Relaxed structures: Sc3Zn4Si2

In Sc3Zn4Si2, one Si atom in 6 was replaced by Ga, Ge or In. All runs used one cell of 27 atoms, in which the atoms and the lattice relaxed.

Sc3Zn4Si2 (P31m), relaxed in r2SCAN:
{"group": "P31m", "cell": {"a": 6.465, "c": 4.08}, "sites": [["Sc", "3c", 0, 0.5683, 0.9999], ["Si", "2b", "1/3", "2/3", 0.5], ["Zn", "1a", 0, 0, 0.0001], ["Zn", "3c", 0, 0.2429, 0.5001]]}

Sc3Zn4Si2 (P31m), relaxed in PBEsol:
{"group": "P31m", "cell": {"a": 6.419, "c": 4.045}, "sites": [["Sc", "3c", 0, 0.5686, 0.0001], ["Si", "2b", "1/3", "2/3", 0.5], ["Zn", "1a", 0, 0, 0.9999], ["Zn", "3c", 0, 0.2428, 0.4999]]}

Sc3Zn4Si2 (P31m), relaxed in r2SCAN+SOC:
{"group": "P31m", "cell": {"a": 6.466, "c": 4.08}, "sites": [["Sc", "3c", 0, 0.5683, 0.9999], ["Si", "2b", "1/3", "2/3", 0.4999], ["Zn", "1a", 0, 0, 0.0001], ["Zn", "3c", 0, 0.2429, 0.5001]]}

Sc3Zn4Si2 (P31m), relaxed in HSE06:
{"group": "P31m", "cell": {"a": 6.504, "c": 4.099}, "sites": [["Sc", "3c", 0, 0.5663, 0.0001], ["Si", "2b", "1/3", "2/3", 0.5], ["Zn", "1a", 0, 0, 0.9999], ["Zn", "3c", 0, 0.2433, 0.4999]]}

Ga substituting for Si in Sc3Zn4Si2 (P31m), 1 in 6, relaxed in r2SCAN:
{"group": "R3", "cell": {"a": 11.226, "c": 12.258}, "sites": [["Ga", "3a", 0, 0, 0.5004], ["Sc", "9b", 0.0444, 0.8554, 0.3329], ["Sc", "9b", 0.0451, 0.8563, 0.9997], ["Sc", "9b", 0.0451, 0.8552, 0.6675], ["Si", "3a", 0, 0, 0.1667], ["Si", "3a", 0, 0, 0.8331], ["Si", "9b", 0.0001, 0.6671, 0.1668], ["Zn", "9b", 0.0005, 0.3335, 0], ["Zn", "9b", 0.1609, 0.4122, 0.1667], ["Zn", "9b", 0.1614, 0.4147, 0.8331], ["Zn", "9b", 0.1621, 0.4139, 0.4999]]}

Ga substituting for Si in Sc3Zn4Si2 (P31m), 1 in 6, relaxed in PBEsol:
{"group": "R3", "cell": {"a": 11.146, "c": 12.154}, "sites": [["Ga", "3a", 0, 0, 0.5004], ["Sc", "9b", 0.0449, 0.8555, 0.3328], ["Sc", "9b", 0.0454, 0.8566, 0.9997], ["Sc", "9b", 0.0456, 0.8553, 0.6676], ["Si", "3a", 0, 0, 0.1668], ["Si", "3a", 0, 0, 0.833], ["Si", "9b", 0.0001, 0.6671, 0.1668], ["Zn", "9b", 0.0005, 0.3335, 0], ["Zn", "9b", 0.1608, 0.4122, 0.1667], ["Zn", "9b", 0.1614, 0.4146, 0.8331], ["Zn", "9b", 0.162, 0.4139, 0.4999]]}

Ga substituting for Si in Sc3Zn4Si2 (P31m), 1 in 6, relaxed in r2SCAN+SOC:
{"group": "R3", "cell": {"a": 11.225, "c": 12.26}, "sites": [["Ga", "3a", 0, 0, 0.5004], ["Sc", "9b", 0.0444, 0.8554, 0.3329], ["Sc", "9b", 0.045, 0.8563, 0.9997], ["Sc", "9b", 0.0451, 0.8552, 0.6675], ["Si", "3a", 0, 0, 0.1667], ["Si", "3a", 0, 0, 0.8331], ["Si", "9b", 0.0001, 0.6671, 0.1667], ["Zn", "9b", 0.0005, 0.3335, 0], ["Zn", "9b", 0.1609, 0.4122, 0.1667], ["Zn", "9b", 0.1614, 0.4147, 0.8331], ["Zn", "9b", 0.1621, 0.4139, 0.4999]]}

Ga substituting for Si in Sc3Zn4Si2 (P31m), 1 in 6, relaxed in HSE06:
{"group": "R3", "cell": {"a": 11.3, "c": 12.316}, "sites": [["Ga", "3a", 0, 0, 0.5004], ["Sc", "9b", 0.043, 0.8547, 0.3326], ["Sc", "9b", 0.0438, 0.8557, 0.9997], ["Sc", "9b", 0.0439, 0.8546, 0.6678], ["Si", "3a", 0, 0, 0.1665], ["Si", "3a", 0, 0, 0.8333], ["Si", "9b", 0.0001, 0.6671, 0.1668], ["Zn", "9b", 0.0006, 0.3336, 0], ["Zn", "9b", 0.1616, 0.4127, 0.1668], ["Zn", "9b", 0.1616, 0.4149, 0.833], ["Zn", "9b", 0.1624, 0.414, 0.5]]}

Ge substituting for Si in Sc3Zn4Si2 (P31m), 1 in 6, relaxed in r2SCAN:
{"group": "R3", "cell": {"a": 11.221, "c": 12.246}, "sites": [["Ge", "3a", 0, 0, 0.5], ["Sc", "9b", 0.0456, 0.8563, 0.0001], ["Sc", "9b", 0.0456, 0.8555, 0.6674], ["Sc", "9b", 0.0458, 0.8555, 0.3327], ["Si", "3a", 0, 0, 0.1669], ["Si", "3a", 0, 0, 0.8331], ["Si", "9b", 0.0004, 0.6667, 0.5], ["Zn", "9b", 0.0004, 0.3335, 0.6666], ["Zn", "9b", 0.1596, 0.4095, 0.1665], ["Zn", "9b", 0.162, 0.4145, 0.5], ["Zn", "9b", 0.1625, 0.4144, 0.8334]]}

Ge substituting for Si in Sc3Zn4Si2 (P31m), 1 in 6, relaxed in PBEsol:
{"group": "R3", "cell": {"a": 11.14, "c": 12.143}, "sites": [["Ge", "3a", 0, 0, 0.1667], ["Sc", "9b", 0.0458, 0.8564, 0.6667], ["Sc", "9b", 0.0459, 0.8556, 0.334], ["Sc", "9b", 0.046, 0.8556, 0.9994], ["Si", "3a", 0, 0, 0.4998], ["Si", "3a", 0, 0, 0.8336], ["Si", "9b", 0.0005, 0.6668, 0.1667], ["Zn", "9b", 0.0004, 0.3336, 0.3333], ["Zn", "9b", 0.1597, 0.4098, 0.8332], ["Zn", "9b", 0.1619, 0.4144, 0.1666], ["Zn", "9b", 0.1624, 0.4143, 0.5]]}

Ge substituting for Si in Sc3Zn4Si2 (P31m), 1 in 6, relaxed in r2SCAN+SOC:
{"group": "R3", "cell": {"a": 11.222, "c": 12.244}, "sites": [["Ge", "3a", 0, 0, 0.5001], ["Sc", "9b", 0.0456, 0.8563, 0], ["Sc", "9b", 0.0457, 0.8555, 0.6674], ["Sc", "9b", 0.0458, 0.8555, 0.3327], ["Si", "3a", 0, 0, 0.1669], ["Si", "3a", 0, 0, 0.8331], ["Si", "9b", 0.0004, 0.6667, 0.5], ["Zn", "9b", 0.0004, 0.3335, 0.6666], ["Zn", "9b", 0.1596, 0.4095, 0.1665], ["Zn", "9b", 0.162, 0.4145, 0.4999], ["Zn", "9b", 0.1625, 0.4144, 0.8334]]}

Ge substituting for Si in Sc3Zn4Si2 (P31m), 1 in 6, relaxed in HSE06:
{"group": "R3", "cell": {"a": 11.287, "c": 12.308}, "sites": [["Ge", "3a", 0, 0, 0.5], ["Sc", "9b", 0.0442, 0.8547, 0.6676], ["Sc", "9b", 0.0443, 0.8557, 0], ["Sc", "9b", 0.0445, 0.8549, 0.3325], ["Si", "3a", 0, 0, 0.1669], ["Si", "3a", 0, 0, 0.8331], ["Si", "9b", 0.0004, 0.6667, 0.5], ["Zn", "9b", 0.0004, 0.3335, 0.6666], ["Zn", "9b", 0.1603, 0.4103, 0.1665], ["Zn", "9b", 0.1622, 0.4145, 0.5], ["Zn", "9b", 0.1626, 0.4145, 0.8334]]}

In substituting for Si in Sc3Zn4Si2 (P31m), 1 in 6, relaxed in r2SCAN:
{"group": "R3", "cell": {"a": 11.294, "c": 12.343}, "sites": [["In", "3a", 0, 0, 0.1674], ["Sc", "9b", 0.0448, 0.8567, 0.6662], ["Sc", "9b", 0.0452, 0.8531, 0.9956], ["Sc", "9b", 0.0462, 0.8527, 0.3385], ["Si", "3a", 0, 0, 0.5001], ["Si", "3a", 0, 0, 0.8328], ["Si", "9b", 0.0002, 0.6661, 0.8336], ["Zn", "9b", 0.0005, 0.3345, 0.3332], ["Zn", "9b", 0.1564, 0.4027, 0.833], ["Zn", "9b", 0.1618, 0.4139, 0.1667], ["Zn", "9b", 0.1622, 0.4149, 0.4996]]}

In substituting for Si in Sc3Zn4Si2 (P31m), 1 in 6, relaxed in PBEsol:
{"group": "R3", "cell": {"a": 11.212, "c": 12.237}, "sites": [["In", "3a", 0, 0, 0.1674], ["Sc", "9b", 0.0451, 0.8569, 0.6663], ["Sc", "9b", 0.0457, 0.8532, 0.9957], ["Sc", "9b", 0.0466, 0.8528, 0.3384], ["Si", "3a", 0, 0, 0.4999], ["Si", "3a", 0, 0, 0.8331], ["Si", "9b", 0.0002, 0.666, 0.8336], ["Zn", "9b", 0.0006, 0.3346, 0.3332], ["Zn", "9b", 0.1563, 0.4027, 0.8331], ["Zn", "9b", 0.1616, 0.414, 0.1666], ["Zn", "9b", 0.1624, 0.4148, 0.4997]]}

In substituting for Si in Sc3Zn4Si2 (P31m), 1 in 6, relaxed in r2SCAN+SOC:
{"group": "R3", "cell": {"a": 11.293, "c": 12.344}, "sites": [["In", "3a", 0, 0, 0.1674], ["Sc", "9b", 0.0448, 0.8566, 0.6662], ["Sc", "9b", 0.0452, 0.8531, 0.9956], ["Sc", "9b", 0.0462, 0.8527, 0.3385], ["Si", "3a", 0, 0, 0.5001], ["Si", "3a", 0, 0, 0.8328], ["Si", "9b", 0.0002, 0.6661, 0.8336], ["Zn", "9b", 0.0005, 0.3345, 0.3332], ["Zn", "9b", 0.1564, 0.4027, 0.8331], ["Zn", "9b", 0.1618, 0.414, 0.1667], ["Zn", "9b", 0.1622, 0.4149, 0.4997]]}

In substituting for Si in Sc3Zn4Si2 (P31m), 1 in 6, relaxed in HSE06:
{"group": "R3", "cell": {"a": 11.366, "c": 12.402}, "sites": [["In", "3a", 0, 0, 0.1674], ["Sc", "9b", 0.0435, 0.8523, 0.9955], ["Sc", "9b", 0.0436, 0.856, 0.6661], ["Sc", "9b", 0.0446, 0.8519, 0.3387], ["Si", "3a", 0, 0, 0.5003], ["Si", "3a", 0, 0, 0.8326], ["Si", "9b", 0.0006, 0.6671, 0.1669], ["Zn", "9b", 0.0002, 0.3344, 0.3332], ["Zn", "9b", 0.1574, 0.4036, 0.8331], ["Zn", "9b", 0.1621, 0.4139, 0.1669], ["Zn", "9b", 0.1622, 0.415, 0.4995]]}
